Relaxed structures: P63/mmc Pt2B(0001) on F-43m CdSe(110)

11 cells of Pt2B(0001) on 3 of CdSe(110), with [5-4-10] along [1-1-2]; the film is strained by +1.9% and −4.5% in the plane and +1.5% along its normal. The learned potential PET-MAD placed the film on the substrate, for up to three pairs of terminations. DFT then relaxed up to 6 Å on each side of the interface, with the rest of the substrate held and the rest of the film rigid, and the same atoms of each slab alone.

The interface (33 B, 33 Cd, 66 Pt and 33 Se atoms), relaxed in r2SCAN+rVV10:
165
Lattice="4.3211 6.1109 0 -8.6421 6.1109 0 0 0 50.4" pbc="T T F"
Se -2.155 1.693 6.513
Se -6.476 7.804 6.513
Se -2.155 7.804 6.513
Cd 0.005 0.479 7.245
Cd -4.316 6.59 7.245
Cd 0.005 6.59 7.245
Cd -2.156 3.071 8.738
Cd 2.165 3.071 8.738
Cd -2.156 9.182 8.738
Se -4.318 4.598 8.908
Se 0.003 4.598 8.908
Se -4.318 10.708 8.908
Se -2.156 1.574 10.975
Se -6.477 7.685 10.975
Se -2.156 7.685 10.975
Cd 0.005 0.041 11.064
Cd -4.316 6.152 11.064
Cd 0.005 6.152 11.064
Cd -2.16 3.055 13.17
Cd 2.16 3.055 13.17
Se -4.321 4.583 13.17
Se 0 4.583 13.17
Cd -2.16 9.166 13.17
Se -4.321 10.694 13.17
Cd 0 0 15.331
Se -2.161 1.528 15.331
Cd -4.321 6.111 15.331
Cd 0 6.111 15.331
Se -6.482 7.639 15.331
Se -2.161 7.639 15.331
Cd -2.16 3.055 17.491
Cd 2.16 3.055 17.491
Se -4.321 4.583 17.491
Se 0 4.583 17.491
Cd -2.16 9.166 17.491
Se -4.321 10.694 17.491
Cd 0 0 19.652
Se -2.16 1.528 19.652
Cd -4.321 6.111 19.652
Cd 0 6.111 19.652
Se -6.482 7.639 19.652
Se -2.161 7.639 19.652
Cd -2.16 3.055 21.812
Cd 2.16 3.055 21.812
Se -4.321 4.583 21.812
Se 0 4.583 21.812
Cd -2.16 9.166 21.812
Se -4.321 10.694 21.812
Cd 0.038 0.079 23.898
Cd -0.024 6.138 23.943
Cd -4.34 6.173 23.923
Se 2.153 7.619 23.945
Se -6.466 7.721 24.04
Se -2.174 7.655 23.977
Se -4.335 4.49 25.963
Cd -2.153 3 26.119
Se -0.02 4.544 26.051
Cd -2.232 9.203 26.139
Se -4.314 10.796 26.064
Cd 2.198 3.136 26.244
Se -2.35 7.55 28.17
Se 2.07 7.578 28.274
Cd -4.128 5.372 28.369
Cd -0.269 5.711 28.351
Cd -4.255 12.014 28.358
Se -6.274 7.804 28.489
Pt 0.761 1.466 30.63
Pt -2.005 2.468 30.568
Pt -4.69 3.693 30.623
Pt -2.326 5.273 30.612
Pt 2.797 5.823 30.628
Pt -2.694 8.086 30.586
Pt -5.538 9.164 30.589
Pt 0.373 4.25 30.662
Pt -5.063 6.419 30.699
Pt -0.006 6.986 30.74
Pt -3.158 10.888 30.654
B -0.86 1.252 32.015
B -1.282 4.027 31.993
B -6.788 6.246 32.048
B -4.402 7.97 32.036
B -2.045 9.637 32.016
B -4.82 10.683 31.989
B 1.457 2.979 32.051
B -4.015 5.16 32.055
B 1.098 5.702 32.076
B -1.655 6.787 32.052
B 0.652 8.529 32.081
Pt 0.799 1.434 33.438
Pt -1.97 2.516 33.358
Pt -2.355 5.3 33.434
Pt 2.764 5.877 33.435
Pt -2.742 8.091 33.358
Pt -5.52 9.201 33.414
Pt -3.175 10.867 33.444
Pt -4.73 3.669 33.459
Pt 0.372 4.21 33.46
Pt -5.131 6.442 33.452
Pt -0.001 6.982 33.503
Pt -0.803 1.381 35.839
Pt 1.554 3.048 35.839
Pt -1.196 4.159 35.839
Pt -3.945 5.27 35.839
Pt 1.161 5.826 35.839
Pt -6.695 6.381 35.839
Pt -1.588 6.937 35.839
Pt -4.338 8.048 35.839
Pt 0.768 8.604 35.839
Pt -1.981 9.715 35.839
Pt -4.731 10.826 35.839
B 0.858 1.535 37.248
B -1.892 2.646 37.248
B -4.641 3.757 37.248
B 0.465 4.313 37.248
B -2.284 5.424 37.248
B 2.822 5.979 37.248
B -5.034 6.535 37.248
B 0.073 7.09 37.248
B -2.677 8.202 37.248
B -5.427 9.313 37.248
B -3.07 10.979 37.248
Pt -0.799 1.382 38.658
Pt 1.558 3.048 38.658
Pt -1.192 4.159 38.658
Pt -3.941 5.27 38.658
Pt 1.165 5.826 38.658
Pt -6.691 6.382 38.658
Pt -1.584 6.937 38.658
Pt -4.334 8.048 38.658
Pt 0.773 8.604 38.658
Pt -1.977 9.715 38.658
Pt -4.727 10.826 38.658
Pt 0.825 1.503 41.055
Pt -1.925 2.614 41.055
Pt -4.675 3.725 41.055
Pt 0.432 4.28 41.055
Pt -2.318 5.391 41.055
Pt 2.789 5.947 41.055
Pt -5.067 6.503 41.055
Pt 0.039 7.058 41.055
Pt -2.711 8.169 41.055
Pt -5.46 9.28 41.055
Pt -3.103 10.947 41.055
B -0.84 1.341 42.525
B 1.517 3.008 42.525
B -1.233 4.119 42.525
B -3.983 5.23 42.525
B 1.124 5.786 42.525
B -6.732 6.341 42.525
B -1.626 6.897 42.525
B -4.376 8.008 42.525
B 0.731 8.563 42.525
B -2.019 9.674 42.525
B -4.768 10.785 42.525
Pt 0.813 1.488 43.895
Pt -1.936 2.599 43.895
Pt -4.686 3.71 43.895
Pt 0.421 4.266 43.895
Pt -2.329 5.377 43.895
Pt 2.777 5.932 43.895
Pt -5.079 6.488 43.895
Pt 0.028 7.043 43.895
Pt -2.722 8.154 43.895
Pt -5.472 9.265 43.895
Pt -3.115 10.932 43.895

The strained slab of P63/mmc Pt2B(0001) alone (33 B and 66 Pt atoms), relaxed in r2SCAN+rVV10:
99
Lattice="4.3211 6.1109 0 -8.6421 6.1109 0 0 0 26.88" pbc="T T F"
Pt 0.789 1.435 6.771
Pt -1.96 2.546 6.77
Pt -4.711 3.657 6.77
Pt 0.397 4.213 6.771
Pt -2.353 5.324 6.77
Pt 2.753 5.879 6.771
Pt -5.104 6.434 6.77
Pt 0.003 6.99 6.771
Pt -2.747 8.101 6.771
Pt -5.497 9.212 6.771
Pt -3.14 10.879 6.77
B -0.869 1.301 8.166
B 1.488 2.968 8.166
B -1.263 4.079 8.165
B -4.012 5.19 8.165
B 1.095 5.746 8.166
B -6.761 6.301 8.165
B -1.655 6.856 8.165
B -4.405 7.967 8.165
B 0.702 8.523 8.165
B -2.047 9.635 8.164
B -4.798 10.745 8.165
Pt 0.802 1.459 9.623
Pt -1.949 2.57 9.623
Pt -4.697 3.682 9.623
Pt 0.408 4.237 9.622
Pt -2.341 5.348 9.623
Pt 2.765 5.903 9.623
Pt -5.09 6.46 9.623
Pt 0.016 7.014 9.623
Pt -2.733 8.126 9.622
Pt -5.483 9.237 9.623
Pt -3.125 10.904 9.623
Pt -0.816 1.352 12.031
Pt 1.541 3.019 12.031
Pt -1.209 4.13 12.031
Pt -3.958 5.241 12.031
Pt 1.148 5.796 12.031
Pt -6.708 6.352 12.031
Pt -1.601 6.907 12.031
Pt -4.351 8.018 12.031
Pt 0.755 8.574 12.031
Pt -1.994 9.685 12.031
Pt -4.744 10.796 12.031
B 0.845 1.506 13.441
B -1.905 2.617 13.441
B -4.654 3.728 13.441
B 0.452 4.283 13.441
B -2.297 5.394 13.441
B 2.809 5.95 13.441
B -5.047 6.505 13.441
B 0.059 7.061 13.441
B -2.69 8.172 13.441
B -5.44 9.283 13.441
B -3.083 10.95 13.441
Pt -0.812 1.352 14.851
Pt 1.545 3.019 14.851
Pt -1.204 4.13 14.851
Pt -3.954 5.241 14.851
Pt 1.152 5.796 14.851
Pt -6.704 6.352 14.851
Pt -1.597 6.907 14.851
Pt -4.347 8.019 14.851
Pt 0.76 8.574 14.851
Pt -1.99 9.685 14.851
Pt -4.74 10.796 14.851
Pt 0.812 1.473 17.248
Pt -1.938 2.584 17.248
Pt -4.688 3.695 17.248
Pt 0.419 4.251 17.248
Pt -2.331 5.362 17.248
Pt 2.776 5.918 17.248
Pt -5.08 6.473 17.248
Pt 0.026 7.029 17.248
Pt -2.724 8.14 17.248
Pt -5.473 9.251 17.248
Pt -3.116 10.917 17.248
B -0.853 1.312 18.718
B 1.504 2.978 18.718
B -1.246 4.09 18.718
B -3.996 5.201 18.718
B 1.111 5.756 18.718
B -6.745 6.312 18.718
B -1.639 6.867 18.718
B -4.389 7.978 18.718
B 0.718 8.534 18.718
B -2.032 9.645 18.718
B -4.781 10.756 18.718
Pt 0.8 1.458 20.088
Pt -1.949 2.57 20.088
Pt -4.699 3.681 20.088
Pt 0.408 4.236 20.088
Pt -2.342 5.347 20.088
Pt 2.764 5.903 20.088
Pt -5.092 6.458 20.088
Pt 0.015 7.014 20.088
Pt -2.735 8.125 20.088
Pt -5.485 9.236 20.088
Pt -3.128 10.903 20.088
